Relaxed structures from a DFT study of these cases:
- Ge2H6 adsorbed on Ge(100)-(2×1), with one H on each dimer atom
- the reaction Ge-H* + Ge2H6 → Ge-GeH2(GeH3)* + H2 on Ge(100)-(2×1), with one H on each dimer atom
- the reaction Ge2H6 → GeH2(GeH3)* + H* on Ge(100)-(2×1), with one H on each dimer atom
- the reaction Ge-H* + Ge2H6 → Ge-GeH3* + GeH4 on Ge(100)-(2×1), with one H on each dimer atom
- the reaction Ge2H6 → GeH3* + GeH3* on Ge(100)-(2×1), with one H on each dimer atom

They can include metastable forms and reference structures, such as a clean host or a free molecule. Learned potentials proposed many of the starting structures, and made any amorphous part.

A slab (Ge58H30), relaxed in r2SCAN+rVV10 with the first 32 atoms held:
88
Lattice="11.3135 0 0 0 11.3135 0 0 0 30" pbc="T T F"
H 3.677 0.849 6.007
H 9.331 0.846 6
H 4.808 1.98 6.007
H 10.467 1.982 6
H 0.846 3.674 6
H 6.505 3.677 6.007
H 1.982 4.811 6
H 7.637 4.808 6.007
H 3.674 6.503 6
H 9.334 6.505 6.007
H 4.811 7.639 6
H 10.465 7.637 6.007
H 0.849 9.334 6.007
H 6.503 9.331 6
H 1.98 10.465 6.007
H 7.639 10.467 6
Ge 2.828 0 6.937
Ge 8.485 0 6.937
Ge 0 2.828 6.937
Ge 5.657 2.828 6.937
Ge 2.828 5.657 6.937
Ge 8.485 5.657 6.937
Ge 0 8.485 6.937
Ge 5.657 8.485 6.937
Ge 1.414 1.414 8.352
Ge 7.071 1.414 8.352
Ge 4.243 4.243 8.352
Ge 9.899 4.243 8.352
Ge 1.414 7.071 8.352
Ge 7.071 7.071 8.352
Ge 4.243 9.899 8.352
Ge 9.899 9.899 8.352
Ge 11.29 0.021 9.757
Ge 2.807 2.85 9.758
Ge 8.507 2.805 9.757
Ge 0.022 5.635 9.758
Ge 5.635 5.68 9.757
Ge 2.852 8.464 9.757
Ge 8.463 8.507 9.759
Ge 5.679 11.291 9.759
Ge 4.243 1.414 11.085
Ge 7.071 4.242 11.08
Ge 9.899 7.071 11.086
Ge 1.414 9.899 11.081
Ge 9.894 1.409 11.252
Ge 1.414 4.243 11.253
Ge 4.248 7.076 11.252
Ge 7.071 9.899 11.258
Ge 5.659 2.83 12.444
Ge 8.483 5.655 12.444
Ge 0.002 8.487 12.444
Ge 2.827 11.311 12.445
Ge 11.308 2.823 12.704
Ge 2.834 5.662 12.704
Ge 5.66 8.488 12.723
Ge 8.482 11.31 12.723
Ge 1.486 1.329 13.994
Ge 6.986 1.5 14.01
Ge 4.327 4.171 13.994
Ge 9.815 4.315 13.993
Ge 7.156 6.985 14.01
Ge 1.342 7.155 13.994
Ge 9.985 9.814 14.01
Ge 4.157 9.984 14.01
Ge 5.096 0.561 15.247
Ge 3.337 2.32 15.243
Ge 10.805 6.165 15.243
Ge 9.046 7.924 15.247
Ge 7.955 3.361 15.267
Ge 6.188 5.124 15.268
Ge 2.296 9.015 15.268
Ge 0.533 10.782 15.268
H 5.839 8.673 16.53
H 8.297 11.133 16.523
H 5.432 0.226 16.711
H 2.966 2.69 16.689
H 8.339 2.983 16.707
H 5.805 5.5 16.709
H 11.175 5.795 16.689
H 8.71 8.259 16.711
H 2.674 8.631 16.708
H 0.157 11.166 16.709
Ge 6.218 9.052 17.962
Ge 7.927 10.753 17.957
H 7.439 0.699 18.669
H 6.712 7.792 18.669
H 4.961 9.55 18.669
H 9.189 10.253 18.655
